Relaxed structures: Ir(001) on NaF(110) (rock salt structure)

The metal film is strained to fit the substrate, and the learned potential PET-MAD placed it. DFT then relaxed the substrate's upper half and the film's two nearest planes, with the rest of the film rigid.

The interface (18 F, 24 Ir and 18 Na atoms), relaxed in r2SCAN+rVV10:
60
Lattice="3.2319 4.5707 0 -6.4639 4.5707 0 0 0 27.2905" pbc="T T F"
F 0 2.282 5.5
Na -3.231 4.567 5.534
Na 0.001 4.567 5.534
F -3.232 6.853 5.5
F 0 6.853 5.5
Na -3.231 9.138 5.534
Na -1.616 2.283 7.053
F -4.847 4.569 7.065
F -1.615 4.569 7.065
F 1.616 4.569 7.065
Na -4.848 6.854 7.053
Na -1.616 6.854 7.053
Na 0 0 8.72
F -3.232 2.285 8.72
F 0 2.285 8.72
Na -3.232 4.571 8.72
Na 0 4.571 8.72
F -3.232 6.856 8.72
Na -1.613 2.288 10.313
Na 1.615 2.285 10.32
F -1.616 4.571 10.325
Na -1.62 6.854 10.313
F -4.858 4.572 10.383
F 1.625 4.569 10.382
F -3.232 2.287 11.924
F 0.013 2.253 11.962
Na -3.231 4.585 11.985
Na -0.002 4.557 11.985
F -3.246 6.887 11.963
Na 3.23 4.569 12.062
F -1.616 4.574 13.438
Na -1.635 2.305 13.467
Na -1.595 6.841 13.47
Na -4.849 6.853 13.535
F 1.552 4.521 13.698
F -4.793 4.615 13.698
Ir 1.336 4.18 15.985
Ir -4.599 4.927 15.983
Ir -0.283 1.912 16.122
Ir -2.444 3.381 16.103
Ir -0.821 5.724 16.1
Ir -2.981 7.196 16.122
Ir 1.601 2.269 17.872
Ir -0.526 3.809 17.895
Ir 3.217 4.553 17.888
Ir -2.738 5.297 17.895
Ir 1.064 6.073 17.901
Ir -1.097 7.603 17.9
Ir -0.285 1.887 19.823
Ir -2.44 3.411 19.823
Ir 1.331 4.173 19.823
Ir -4.594 4.935 19.823
Ir -0.824 5.696 19.823
Ir -2.978 7.22 19.823
Ir 1.6 2.268 21.74
Ir -0.554 3.792 21.74
Ir 3.216 4.554 21.74
Ir -2.709 5.315 21.74
Ir 1.062 6.077 21.74
Ir -1.093 7.601 21.74

The substrate's slab alone (18 F and 18 Na atoms), relaxed in r2SCAN+rVV10:
36
Lattice="3.2319 4.5707 0 -6.4639 4.5707 0 0 0 27.2905" pbc="T T F"
F 0 2.282 5.5
Na -3.231 4.567 5.534
Na 0.001 4.567 5.534
F -3.232 6.853 5.5
F 0 6.853 5.5
Na -3.231 9.138 5.534
Na -1.616 2.283 7.053
F -4.847 4.569 7.065
F -1.615 4.569 7.065
F 1.616 4.569 7.065
Na -4.848 6.854 7.053
Na -1.616 6.854 7.053
Na 0 0 8.72
F -3.232 2.285 8.72
F 0 2.285 8.72
Na -3.232 4.571 8.72
Na 0 4.571 8.72
F -3.232 6.856 8.72
Na -1.616 2.285 10.336
Na 1.616 2.285 10.336
F -4.848 4.571 10.336
F -1.616 4.571 10.336
F 1.616 4.571 10.336
Na -1.616 6.856 10.336
Na -0.002 0.001 12.001
F -3.234 2.287 11.993
F -0.003 2.287 11.993
Na -3.233 4.571 12.001
Na -0.002 4.571 12.001
F -3.234 6.857 11.993
Na -1.622 2.284 13.523
Na 1.61 2.284 13.523
F -4.851 4.573 13.549
F -1.619 4.573 13.549
F 1.613 4.573 13.549
Na -1.622 6.855 13.523

The strained film alone (24 Ir atoms), relaxed in r2SCAN+rVV10:
24
Lattice="3.2319 4.5707 0 -6.4639 4.5707 0 0 0 27.2905" pbc="T T F"
Ir -0.156 1.803 15.889
Ir -2.31 3.327 15.889
Ir 1.46 4.088 15.889
Ir -4.465 4.85 15.889
Ir -0.694 5.612 15.889
Ir -2.849 7.135 15.889
Ir -0.424 3.708 17.703
Ir -2.579 5.231 17.703
Ir 1.192 5.993 17.703
Ir -4.734 6.755 17.703
Ir -0.963 7.516 17.703
Ir -3.117 9.04 17.703
Ir -0.154 1.804 19.633
Ir -2.309 3.328 19.633
Ir 1.462 4.089 19.633
Ir -4.464 4.851 19.633
Ir -0.693 5.613 19.633
Ir -2.848 7.137 19.633
Ir -0.424 3.709 21.551
Ir -2.578 5.232 21.551
Ir 1.192 5.994 21.551
Ir -4.733 6.756 21.551
Ir -0.962 7.517 21.551
Ir -3.117 9.041 21.551
